Relaxed structures: Im-3m Li(100) on P6/mmm BaAg5(11-21)

9 cells of Li(100) on 2 of BaAg5(11-21), with [010] along [1-100]; the film is strained by +3.5% and −3.2% in the plane and −0.7% along its normal. The learned potential PET-MAD placed the film on the substrate, for up to three pairs of terminations. DFT then relaxed up to 6 Å on each side of the interface, with the rest of the substrate held and the rest of the film rigid, and the same atoms of each slab alone.

The interface (Ag50Ba10Li63), relaxed in r2SCAN+rVV10:
123
Lattice="6.8911 7.369 0 -7.8801 7.369 0 0 0 35.84" pbc="T T F"
Ag 0.404 6.526 6.596
Ag -0.091 13.895 6.596
Ba 2.898 4.193 7.189
Ba 2.404 11.562 7.189
Ag 0.523 1.746 7.479
Ag -0.795 4.251 7.529
Ag -2.204 6.731 7.477
Ag 5.182 6.731 7.477
Ag -4.792 7.875 7.528
Ag 2.594 7.875 7.528
Ag 0.028 9.115 7.479
Ag -1.29 11.62 7.529
Ag -2.527 9.267 8.632
Ag 4.859 9.267 8.632
Ag 0.277 3.178 9.916
Ag -2.326 4.393 9.898
Ag -3.646 6.88 9.918
Ba 0.038 6.87 9.912
Ag 3.739 6.88 9.918
Ag -5.033 9.398 9.896
Ag 2.353 9.398 9.896
Ag -0.217 10.547 9.916
Ag -2.82 11.762 9.898
Ba -0.456 14.239 9.912
Ag 2.535 4.533 11.108
Ag 2.041 11.902 11.108
Ba -2.297 2.148 12.341
Ag 1.396 2.148 12.341
Ag 0 4.604 12.341
Ag -2.544 5.833 12.341
Ag 4.841 5.833 12.341
Ag -5.089 7.061 12.341
Ag 2.297 7.061 12.341
Ba -2.791 9.517 12.341
Ag 0.901 9.517 12.341
Ag -0.494 11.973 12.341
Ag -7.64 7.145 13.553
Ag -0.251 7.152 13.562
Ag 4.55 7.282 14.725
Ag -0.543 9.739 14.716
Ag -0.026 2.327 14.784
Ba 2.314 4.744 14.806
Ba -5.084 4.762 14.803
Ag -1.406 4.796 14.796
Ag -2.836 7.218 14.77
Ag -5.391 8.465 14.816
Ag 2.003 8.514 14.812
Ag -1.987 12.188 14.788
Ag -2.588 2.452 15.938
Ag -3.1 9.765 15.882
Ba -0.474 7.456 17.125
Ag -0.782 11.149 17.121
Ba 6.844 7.329 17.176
Ag 3.238 7.431 17.191
Ag -0.268 3.725 17.25
Ag -2.791 4.969 17.335
Ag -4.178 7.42 17.277
Ag 2.308 2.482 17.417
Ag 1.848 9.996 17.427
Ag -3.422 12.076 17.436
Li 1.903 5.224 18.218
Li -5.302 5.159 18.386
Li -2.903 9.56 18.591
Li -2.572 2.668 18.654
Li 4.355 6.314 19.459
Li 2.127 8.251 19.491
Li -0.049 10.566 19.474
Li 0.369 2.454 19.631
Li -3.033 6.355 19.747
Li 2.938 3.513 19.751
Li -0.612 4.913 19.805
Li -5.23 8.034 19.846
Li 2.429 10.997 20.639
Li -0.546 13.449 20.68
Li -0.538 8.173 20.891
Li -2.519 11.223 20.873
Li 4.856 8.541 21.073
Li 2.118 5.978 21.18
Li -3.019 8.566 22.18
Li -2.183 3.77 22.345
Li 0.518 1.183 22.365
Li -4.942 6.035 22.362
Li 2.497 3.483 22.517
Li 2.174 8.608 22.492
Li -0.192 10.92 22.513
Li -0.211 5.975 22.613
Li 4.808 6.051 22.566
Li 0.104 3.604 24.26
Li -2.522 6.061 24.26
Li 2.401 6.061 24.26
Li -5.149 8.517 24.26
Li -0.225 8.517 24.26
Li 4.698 8.517 24.26
Li -2.852 10.973 24.26
Li 2.072 10.973 24.26
Li -0.555 13.43 24.26
Li 0.267 1.151 25.934
Li -2.359 3.607 25.934
Li 2.564 3.607 25.934
Li -4.986 6.064 25.934
Li -0.062 6.064 25.934
Li 4.861 6.063 25.934
Li -2.689 8.52 25.934
Li 2.235 8.52 25.934
Li -0.392 10.976 25.934
Li 0.101 3.61 27.593
Li -2.525 6.067 27.593
Li 2.398 6.067 27.593
Li -5.152 8.523 27.593
Li -0.228 8.523 27.593
Li 4.696 8.523 27.593
Li -2.855 10.98 27.593
Li 2.069 10.98 27.593
Li -0.558 13.436 27.593
Li 0.263 1.155 29.432
Li -2.364 3.611 29.432
Li 2.56 3.611 29.432
Li -4.99 6.068 29.432
Li -0.067 6.068 29.432
Li 4.857 6.068 29.432
Li -2.693 8.524 29.432
Li 2.23 8.524 29.432
Li -0.396 10.98 29.432

The strained slab of Im-3m Li(100) alone (Li63), relaxed in r2SCAN+rVV10:
63
Lattice="6.8911 7.369 0 -7.8801 7.369 0 0 0 24" pbc="T T F"
Li 0.263 1.146 6.651
Li -2.363 3.602 6.651
Li 2.561 3.602 6.651
Li -4.99 6.059 6.651
Li -0.066 6.059 6.651
Li 4.858 6.059 6.651
Li -2.693 8.515 6.651
Li 2.231 8.515 6.651
Li -0.396 10.971 6.651
Li 0.1 3.601 8.53
Li -2.527 6.058 8.53
Li 2.397 6.058 8.53
Li -5.154 8.514 8.53
Li -0.23 8.514 8.53
Li 4.694 8.514 8.53
Li -2.857 10.97 8.53
Li 2.067 10.97 8.53
Li -0.56 13.427 8.53
Li 0.265 1.143 10.279
Li -2.361 3.6 10.279
Li 2.562 3.6 10.279
Li -4.988 6.056 10.279
Li -0.064 6.056 10.279
Li 4.859 6.056 10.279
Li -2.691 8.512 10.279
Li 2.233 8.512 10.279
Li -0.394 10.969 10.279
Li 0.101 3.599 12.001
Li -2.526 6.055 12.001
Li 2.398 6.055 12.001
Li -5.152 8.511 12.001
Li -0.229 8.511 12.001
Li 4.695 8.511 12.001
Li -2.855 10.967 12.001
Li 2.068 10.967 12.001
Li -0.558 13.424 12.001
Li 0.264 1.145 13.675
Li -2.363 3.601 13.675
Li 2.561 3.601 13.675
Li -4.989 6.058 13.675
Li -0.066 6.058 13.675
Li 4.858 6.058 13.675
Li -2.692 8.514 13.675
Li 2.231 8.514 13.675
Li -0.395 10.97 13.675
Li 0.098 3.605 15.335
Li -2.528 6.061 15.335
Li 2.395 6.061 15.335
Li -5.155 8.517 15.335
Li -0.231 8.517 15.335
Li 4.692 8.517 15.335
Li -2.858 10.974 15.335
Li 2.066 10.974 15.335
Li -0.561 13.43 15.335
Li 0.26 1.149 17.173
Li -2.367 3.606 17.173
Li 2.557 3.605 17.173
Li -4.994 6.062 17.173
Li -0.07 6.062 17.173
Li 4.854 6.062 17.173
Li -2.697 8.518 17.173
Li 2.227 8.518 17.173
Li -0.4 10.975 17.173

The interface (Ag50Ba10Li63), relaxed in r2SCAN+rVV10:
123
Lattice="6.8911 7.369 0 -7.8801 7.369 0 0 0 35.84" pbc="T T F"
Ba -2.299 9.052 6.83
Ba 5.087 9.052 6.83
Ag 0.673 4.143 6.997
Ag -4.585 6.421 6.999
Ag 2.801 6.421 6.999
Ag 0.179 11.512 6.997
Ag -2.025 5.323 7.076
Ag -5.941 9.03 7.076
Ag 1.445 9.03 7.076
Ag -2.519 12.692 7.076
Ag 0.287 6.636 8.206
Ag -0.208 14.005 8.206
Ag -0.865 4.26 9.429
Ba 2.823 4.265 9.444
Ag -4.802 7.947 9.426
Ag 2.584 7.947 9.426
Ag -1.36 11.629 9.429
Ba 2.328 11.634 9.444
Ag 0.469 1.773 9.452
Ag -2.231 6.783 9.452
Ag 5.154 6.783 9.452
Ag -0.025 9.142 9.452
Ag -2.563 9.3 10.63
Ag 4.823 9.3 10.63
Ag 0.247 3.222 11.876
Ag -2.297 4.45 11.876
Ba -7.386 6.907 11.876
Ag -3.693 6.907 11.876
Ba 0 6.907 11.876
Ag 3.693 6.907 11.876
Ag -5.089 9.363 11.876
Ag 2.297 9.363 11.876
Ag -0.247 10.591 11.876
Ag -2.792 11.819 11.876
Ag 2.533 4.541 13.078
Ag 2.021 11.917 13.073
Ag -5.12 7.135 14.239
Ag 2.251 7.117 14.247
Ag -0.586 11.999 14.25
Ag 1.332 2.191 14.338
Ag -0.048 4.643 14.263
Ag -2.596 5.91 14.329
Ag 0.814 9.564 14.339
Ba -2.329 2.181 14.422
Ag 4.799 5.906 14.354
Ba -2.799 9.526 14.438
Ag -7.666 7.171 15.453
Ag -0.296 7.182 15.463
Ba 2.378 4.75 16.598
Ba 1.755 12.149 16.588
Ag -1.406 4.824 16.694
Ag -5.351 8.391 16.735
Ag 2.019 8.441 16.691
Ag -1.814 12.146 16.8
Ag -0.066 2.23 16.929
Ag -2.713 7.313 17.025
Ag 4.724 7.312 16.98
Ag -0.626 9.523 17.049
Ag -2.753 2.615 17.944
Ag -3.323 9.998 18.064
Li 0.024 6.909 18.154
Li -7.53 7.158 18.189
Li 1.929 2.339 18.94
Li -2.915 5.266 18.941
Li 1.374 9.852 18.889
Li -0.555 3.826 18.995
Li 3.132 7.81 19.038
Li 4.885 5.45 19.109
Li -4.389 7.683 19.356
Li -1.781 8.29 19.397
Li -1.175 10.915 19.395
Li -1.161 1.188 19.983
Li 2.218 5.398 20.205
Li 0.755 12.844 20.216
Li 3.3 10.568 20.652
Li -1.065 5.728 20.946
Li 0.796 8.055 20.899
Li 0.974 3.162 21.296
Li -3.844 10.38 21.293
Li -3.858 5.867 22.041
Li -6.53 7.867 21.963
Li -2.013 13.091 21.957
Li 3.446 7.926 22.103
Li 0.51 10.659 22.093
Li -1.761 8.262 22.291
Li -1.441 3.177 22.435
Li 1.015 5.736 22.663
Li 1.137 3.228 24.016
Li -1.49 5.685 24.016
Li 3.434 5.685 24.016
Li -4.117 8.141 24.016
Li 0.807 8.141 24.016
Li 5.731 8.141 24.016
Li -1.82 10.597 24.016
Li 3.104 10.597 24.016
Li 0.477 13.054 24.016
Li -1.327 3.231 25.69
Li -3.954 5.688 25.69
Li 0.97 5.687 25.69
Li -6.58 8.144 25.69
Li -1.657 8.144 25.69
Li 3.267 8.144 25.69
Li -4.283 10.6 25.69
Li 0.64 10.6 25.69
Li -1.986 13.056 25.69
Li 1.134 3.234 27.349
Li -1.493 5.691 27.349
Li 3.431 5.691 27.349
Li -4.12 8.147 27.349
Li 0.804 8.147 27.349
Li 5.728 8.147 27.349
Li -1.822 10.603 27.349
Li 3.101 10.604 27.349
Li 0.475 13.06 27.349
Li -1.331 3.235 29.188
Li -3.958 5.692 29.188
Li 0.966 5.692 29.188
Li -6.585 8.148 29.188
Li -1.661 8.148 29.188
Li 3.263 8.148 29.188
Li -4.288 10.604 29.188
Li 0.636 10.604 29.188
Li -1.99 13.061 29.188
